Relaxed crystal structures

K2SiSe4 (C2/m), relaxed in r2SCAN+rVV10:
{"group": "C2/m", "cell": {"a": 14.256, "b": 7.297, "c": 9.471, "beta": 121.77}, "sites": [["K", "4i", 0.0964, 0, 0.356], ["K", "4i", 0.3456, 0, 0.2078], ["Si", "4i", 0.3372, 0, 0.7825], ["Se", "4i", 0.17, 0, 0.7462], ["Se", "4i", 0.3752, 0, 0.5855], ["Se", "8j", 0.0957, 0.248, 0.0442]]}
